Relaxed structures from a DFT study of interstitial Mn in SiC (P63mc); 4H polytype

They can include metastable forms, forms that only their symmetry keeps from distorting, and reference structures, such as a clean host or a free molecule. Many lattices were held, and may come from another functional.

A supercell with the defect (36 C, 1 Mn and 36 Si atoms, charge +1), relaxed in r2SCAN:
73
Lattice="9.228 0 0 4.614 7.9917 0 0 0 10.0714" pbc="T T T"
Si 0.005 0.004 0.003
Si 3.068 0.003 0.003
Si 1.537 2.656 0.003
Si 9.23 5.329 0.002
Si 12.3 5.329 0.002
Si 10.765 7.988 0.002
C 4.672 2.698 1.842
C 7.63 2.698 1.842
C 6.151 5.259 1.842
C 0.004 0.002 1.914
C 3.07 0.002 1.914
C 1.537 2.658 1.914
C 9.228 5.328 1.892
C 12.301 5.328 1.892
C 10.765 7.989 1.892
Si 6.151 1.767 2.52
Si 3.219 1.859 2.47
Si 9.082 1.859 2.47
Si 4.605 4.443 2.52
Si 7.696 4.444 2.52
Si 10.765 4.446 2.538
Si 6.151 6.936 2.47
Si 9.232 7.1 2.538
Si 12.297 7.1 2.538
Mn 1.537 0.887 3.248
C 3.095 1.787 4.425
C 6.151 1.777 4.408
C 9.207 1.787 4.425
C 4.614 4.439 4.408
C 7.687 4.439 4.408
C 10.765 4.448 4.422
C 6.151 7.08 4.425
C 9.234 7.099 4.422
C 12.295 7.099 4.422
Si 6.151 0.001 5.047
Si 4.617 2.666 5.04
Si 7.685 2.666 5.04
Si 3.076 5.327 5.047
Si 6.15 5.323 5.04
Si 9.225 5.326 5.047
Si 10.765 2.697 5.066
Si 7.718 7.975 5.066
Si 13.812 7.975 5.066
C -0.001 0 6.936
C 3.074 0 6.936
C 6.151 0.001 6.929
C 1.537 2.663 6.936
C 4.61 2.662 6.92
C 7.692 2.662 6.92
C 3.076 5.327 6.929
C 6.15 5.331 6.92
C 9.226 5.327 6.929
Si 6.151 3.551 7.53
Si 1.537 0.888 7.561
Si 4.615 0.887 7.558
Si 7.687 0.887 7.558
Si 3.076 3.554 7.558
Si 9.226 3.554 7.558
Si 4.611 6.214 7.558
Si 7.69 6.214 7.558
Si 10.765 6.215 7.558
C 6.151 3.551 9.408
C 1.537 0.888 9.454
C 4.612 0.885 9.453
C 7.69 0.886 9.453
C 3.073 3.552 9.453
C 9.229 3.552 9.453
C 4.611 6.217 9.453
C 7.69 6.217 9.453
C 10.765 6.215 9.452
Si 4.624 2.67 10.03
Si 7.678 2.67 10.03
Si 6.151 5.315 10.03

A supercell with the defect (128 C, 1 Mn and 128 Si atoms, charge +1), relaxed in r2SCAN:
257
Lattice="12.304 0 0 6.152 10.6556 0 0 0 20.1428" pbc="T T T"
Si 0.006 0.003 0.001
Si 3.069 0.003 0
Si 1.537 2.656 0
Si 13.841 7.991 -0.002
Si 16.915 7.991 -0.002
C 4.685 2.705 1.847
C 10.695 2.706 1.848
C 7.691 7.909 1.848
C 0.005 0.003 1.914
C 3.072 0.003 1.913
C 6.153 0 1.889
C 9.228 0 1.889
C 1.538 2.66 1.912
C 7.69 2.668 1.879
C 3.076 5.328 1.889
C 6.156 5.326 1.879
C 9.224 5.326 1.879
C 12.304 5.328 1.889
C 4.614 7.992 1.889
C 10.767 7.992 1.89
C 13.842 7.992 1.889
Si 6.18 1.774 2.518
Si 9.202 1.775 2.518
Si 3.228 1.864 2.47
Si 12.154 1.865 2.473
Si 7.691 4.44 2.518
Si 4.626 4.466 2.518
Si 10.755 4.467 2.519
Si 13.843 4.451 2.535
Si 6.137 7.082 2.518
Si 9.246 7.081 2.519
Si 12.308 7.106 2.521
Si 15.378 7.106 2.521
Si 7.692 9.593 2.474
Si 10.776 9.764 2.535
Si 13.843 9.765 2.521
Si 16.911 9.764 2.536
Mn 1.538 0.888 3.245
C 3.098 1.789 4.426
C 6.155 1.778 4.409
C 9.228 1.779 4.41
C 12.284 1.79 4.427
C 4.617 4.442 4.409
C 7.692 4.441 4.411
C 10.766 4.442 4.41
C 13.844 4.453 4.42
C 6.154 7.103 4.41
C 9.23 7.103 4.41
C 12.306 7.106 4.414
C 15.381 7.106 4.414
C 7.692 9.743 4.428
C 10.777 9.763 4.42
C 13.844 9.769 4.414
C 16.91 9.763 4.42
Si 6.16 0.001 5.044
Si 9.222 0.002 5.044
Si 4.624 2.67 5.043
Si 7.69 2.667 5.042
Si 10.756 2.671 5.044
Si 3.081 5.334 5.044
Si 6.155 5.327 5.042
Si 9.226 5.327 5.042
Si 12.301 5.334 5.044
Si 4.612 7.986 5.044
Si 7.691 7.98 5.044
Si 10.77 7.986 5.044
Si 13.843 7.992 5.042
Si 13.842 2.7 5.067
Si 9.259 10.638 5.067
Si 18.426 10.638 5.068
C -0.001 0 6.936
C 3.076 0 6.936
C 6.153 0.001 6.926
C 9.227 0.001 6.927
C 1.538 2.664 6.935
C 4.615 2.664 6.924
C 7.69 2.664 6.925
C 10.764 2.665 6.925
C 3.077 5.328 6.926
C 6.152 5.327 6.925
C 9.228 5.327 6.925
C 12.303 5.328 6.926
C 4.614 7.99 6.927
C 7.69 7.99 6.925
C 10.765 7.99 6.927
C 13.842 7.992 6.926
Si 1.537 0.887 7.565
Si 4.618 0.889 7.563
Si 7.689 0.888 7.561
Si 10.76 0.889 7.564
Si 3.079 3.554 7.563
Si 6.153 3.552 7.56
Si 9.225 3.552 7.56
Si 12.299 3.554 7.563
Si 4.614 6.214 7.561
Si 7.689 6.212 7.56
Si 10.764 6.214 7.561
Si 13.841 6.216 7.56
Si 6.151 8.874 7.564
Si 9.227 8.874 7.563
Si 12.304 8.878 7.56
Si 15.378 8.878 7.56
C 6.15 3.55 9.45
C 13.84 6.214 9.45
C 12.302 8.878 9.45
C 15.378 8.878 9.45
C 1.536 0.886 9.452
C 4.612 0.887 9.451
C 7.688 0.886 9.451
C 10.763 0.887 9.452
C 9.226 3.55 9.45
C 3.074 3.55 9.451
C 12.301 3.55 9.451
C 4.612 6.214 9.451
C 7.688 6.214 9.45
C 10.764 6.214 9.451
C 6.15 8.877 9.452
C 9.226 8.877 9.451
Si 1.537 2.663 10.076
Si 4.613 2.663 10.076
Si 7.689 2.663 10.075
Si 10.764 2.663 10.076
Si 3.075 5.327 10.076
Si 6.151 5.327 10.075
Si 9.227 5.327 10.075
Si 12.303 5.327 10.076
Si 4.612 7.99 10.076
Si 7.689 7.99 10.077
Si 10.765 7.99 10.076
Si 13.841 7.991 10.075
Si 6.15 10.654 10.076
Si 9.227 10.654 10.076
Si 12.303 10.654 10.076
Si 15.378 10.654 10.076
C 0 0 11.961
C 3.076 0 11.961
C 6.152 -0.001 11.961
C 9.228 -0.001 11.961
C 1.538 2.664 11.961
C 4.614 2.664 11.961
C 7.69 2.663 11.96
C 10.766 2.664 11.961
C 3.075 5.328 11.961
C 6.151 5.328 11.96
C 9.228 5.328 11.961
C 12.304 5.328 11.961
C 4.613 7.992 11.961
C 7.69 7.992 11.961
C 10.766 7.992 11.961
C 13.842 7.991 11.961
Si 3.077 1.776 12.591
Si 6.152 1.776 12.59
Si 9.229 1.776 12.59
Si 12.305 1.776 12.591
Si 4.614 4.44 12.59
Si 7.691 4.44 12.589
Si 10.767 4.44 12.59
Si 13.843 4.441 12.591
Si 6.152 7.105 12.59
Si 9.229 7.105 12.59
Si 12.305 7.104 12.592
Si 15.38 7.104 12.592
Si 7.691 9.768 12.591
Si 10.767 9.768 12.591
Si 13.843 9.768 12.592
Si 16.918 9.768 12.591
C 3.078 1.777 14.485
C 6.153 1.777 14.483
C 9.231 1.777 14.483
C 12.306 1.777 14.485
C 4.615 4.441 14.483
C 7.692 4.442 14.482
C 10.769 4.441 14.483
C 13.844 4.441 14.485
C 6.154 7.107 14.483
C 9.23 7.107 14.483
C 12.306 7.106 14.485
C 15.382 7.106 14.485
C 7.692 9.77 14.485
C 10.768 9.769 14.485
C 13.844 9.769 14.485
C 16.92 9.769 14.485
Si 0.001 0.001 15.105
Si 3.077 0.001 15.105
Si 6.153 0.001 15.106
Si 9.229 0.001 15.106
Si 1.539 2.665 15.105
Si 4.614 2.664 15.104
Si 7.691 2.664 15.1
Si 10.768 2.664 15.104
Si 3.077 5.329 15.106
Si 6.152 5.329 15.1
Si 9.23 5.329 15.1
Si 12.305 5.329 15.106
Si 4.615 7.993 15.106
Si 7.691 7.993 15.104
Si 10.767 7.993 15.106
Si 13.843 7.993 15.107
C 0.001 0.001 16.996
C 3.076 0.001 16.996
C 6.152 0 16.996
C 9.229 0 16.996
C 1.538 2.664 16.996
C 4.614 2.664 16.996
C 7.69 2.662 16.987
C 10.767 2.664 16.996
C 3.076 5.328 16.996
C 6.151 5.329 16.987
C 9.23 5.329 16.987
C 12.305 5.328 16.996
C 4.614 7.993 16.996
C 7.69 7.993 16.996
C 10.767 7.992 16.996
C 13.842 7.992 16.996
Si 1.537 0.888 17.621
Si 4.613 0.886 17.621
Si 7.69 0.887 17.62
Si 10.766 0.886 17.622
Si 3.074 3.552 17.621
Si 6.155 3.553 17.609
Si 9.224 3.553 17.609
Si 12.305 3.552 17.621
Si 4.613 6.216 17.62
Si 7.689 6.211 17.609
Si 10.766 6.215 17.62
Si 13.842 6.216 17.623
Si 6.15 8.88 17.622
Si 9.229 8.88 17.621
Si 12.304 8.879 17.623
Si 15.379 8.879 17.623
C 1.536 0.886 19.522
C 4.611 0.886 19.522
C 7.688 0.886 19.518
C 10.766 0.886 19.523
C 3.073 3.55 19.522
C 6.158 3.555 19.501
C 9.218 3.555 19.501
C 12.304 3.55 19.523
C 4.612 6.214 19.518
C 7.688 6.205 19.501
C 10.764 6.214 19.518
C 13.84 6.214 19.52
C 6.15 8.88 19.523
C 9.227 8.88 19.523
C 12.302 8.878 19.52
C 15.378 8.878 19.52
Si 4.629 2.672 20.104
Si 7.689 2.664 20.129
Si 10.75 2.673 20.105
Si 6.152 5.327 20.129
Si 9.227 5.327 20.129
Si 12.304 5.329 20.141
Si 15.378 5.329 20.14
Si 7.69 7.973 20.105
Si 10.768 7.991 20.141
Si 12.305 10.653 20.14
Si 15.378 10.653 20.141

A supercell with the defect (36 C, 1 Mn and 36 Si atoms, charge +1), relaxed in HSE06 with r2SCAN's correction to the forces for the k-mesh:
73
Lattice="9.2062 0 0 4.6031 7.9728 0 0 0 10.0483" pbc="T T T"
Si 0.003 0.002 0.007
Si 3.059 0.001 0.007
Si 1.531 2.648 0.007
Si 9.205 5.314 0.003
Si 12.269 5.315 0.003
Si 10.737 7.967 0.003
C 4.663 2.692 1.84
C 7.611 2.692 1.84
C 6.137 5.245 1.839
C 0.006 0.003 1.913
C 3.062 0.003 1.913
C 1.534 2.65 1.913
C 9.207 5.315 1.89
C 12.273 5.315 1.89
C 10.74 7.97 1.89
Si 6.14 1.765 2.516
Si 3.216 1.857 2.466
Si 9.064 1.857 2.465
Si 4.598 4.435 2.516
Si 7.681 4.436 2.516
Si 10.743 4.436 2.533
Si 6.14 6.922 2.464
Si 9.213 7.086 2.533
Si 12.273 7.086 2.533
Mn 1.534 0.886 3.235
C 3.093 1.788 4.415
C 6.144 1.779 4.401
C 9.194 1.788 4.415
C 4.61 4.434 4.4
C 7.677 4.435 4.4
C 10.747 4.444 4.413
C 6.144 7.072 4.415
C 9.22 7.089 4.413
C 12.274 7.089 4.413
Si 6.14 0.005 5.037
Si 4.61 2.663 5.031
Si 7.671 2.663 5.03
Si 3.073 5.318 5.036
Si 6.14 5.315 5.03
Si 9.208 5.318 5.036
Si 10.743 2.695 5.056
Si 7.704 7.959 5.056
Si 13.783 7.959 5.057
C 0.001 0 6.923
C 3.069 0 6.923
C 6.138 0.001 6.915
C 1.535 2.657 6.923
C 4.601 2.655 6.907
C 7.676 2.656 6.906
C 3.07 5.314 6.915
C 6.138 5.319 6.906
C 9.206 5.315 6.915
Si 1.532 0.884 7.547
Si 4.603 0.883 7.544
Si 7.668 0.883 7.544
Si 3.067 3.543 7.544
Si 6.135 3.541 7.514
Si 9.204 3.543 7.544
Si 4.599 6.197 7.544
Si 7.671 6.197 7.544
Si 10.739 6.199 7.543
C 1.528 0.881 9.436
C 4.595 0.878 9.434
C 7.666 0.878 9.434
C 3.06 3.538 9.434
C 6.131 3.538 9.388
C 9.202 3.538 9.434
C 4.595 6.198 9.434
C 7.667 6.198 9.434
C 10.734 6.196 9.432
Si 4.611 2.662 10.008
Si 7.657 2.662 10.008
Si 6.134 5.3 10.008

A supercell with the defect (36 C, 1 Mn and 36 Si atoms, charge +1), relaxed in PBEsol with r2SCAN's correction to the forces for the k-mesh:
73
Lattice="9.2371 0 0 4.6185 7.9995 0 0 0 10.0796" pbc="T T T"
Si 0.005 0.003 0.012
Si 3.066 0.003 0.012
Si 1.536 2.653 0.012
Si 9.237 5.333 0.004
Si 12.309 5.333 0.004
Si 10.773 7.994 0.004
C 4.683 2.703 1.839
C 7.634 2.703 1.839
C 6.159 5.259 1.839
C 0.014 0.008 1.932
C 3.064 0.009 1.932
C 1.54 2.648 1.932
C 9.24 5.334 1.896
C 12.314 5.334 1.895
C 10.777 7.996 1.896
Si 6.161 1.77 2.523
Si 3.233 1.866 2.476
Si 9.089 1.866 2.478
Si 4.613 4.451 2.523
Si 7.708 4.451 2.524
Si 10.78 4.45 2.545
Si 6.16 6.939 2.477
Si 9.244 7.11 2.545
Si 12.315 7.11 2.545
Mn 1.541 0.889 3.267
C 3.105 1.795 4.421
C 6.165 1.785 4.413
C 9.224 1.794 4.421
C 4.626 4.449 4.413
C 7.702 4.449 4.414
C 10.783 4.459 4.429
C 6.163 7.095 4.422
C 9.251 7.112 4.429
C 12.314 7.112 4.429
Si 4.625 2.671 5.043
Si 7.698 2.672 5.044
Si 6.161 5.333 5.044
Si 6.161 0.006 5.053
Si 10.78 2.701 5.065
Si 3.084 5.335 5.053
Si 9.238 5.335 5.054
Si 7.727 7.988 5.066
Si 13.831 7.987 5.066
C 0.003 0.001 6.941
C 3.077 0.001 6.941
C 6.159 0.001 6.938
C 1.54 2.663 6.94
C 4.615 2.663 6.926
C 7.703 2.664 6.926
C 3.081 5.332 6.938
C 6.158 5.338 6.926
C 9.236 5.332 6.938
Si 6.156 3.553 7.532
Si 1.537 0.886 7.568
Si 4.617 0.885 7.566
Si 7.695 0.885 7.566
Si 3.077 3.554 7.566
Si 9.236 3.554 7.566
Si 4.615 6.219 7.566
Si 7.697 6.219 7.566
Si 10.775 6.219 7.567
C 6.152 3.55 9.411
C 1.533 0.883 9.464
C 4.609 0.88 9.464
C 7.693 0.88 9.464
C 3.068 3.549 9.464
C 9.235 3.549 9.464
C 4.61 6.221 9.465
C 7.693 6.221 9.464
C 10.77 6.217 9.461
Si 4.626 2.671 10.035
Si 7.683 2.671 10.035
Si 6.154 5.318 10.035
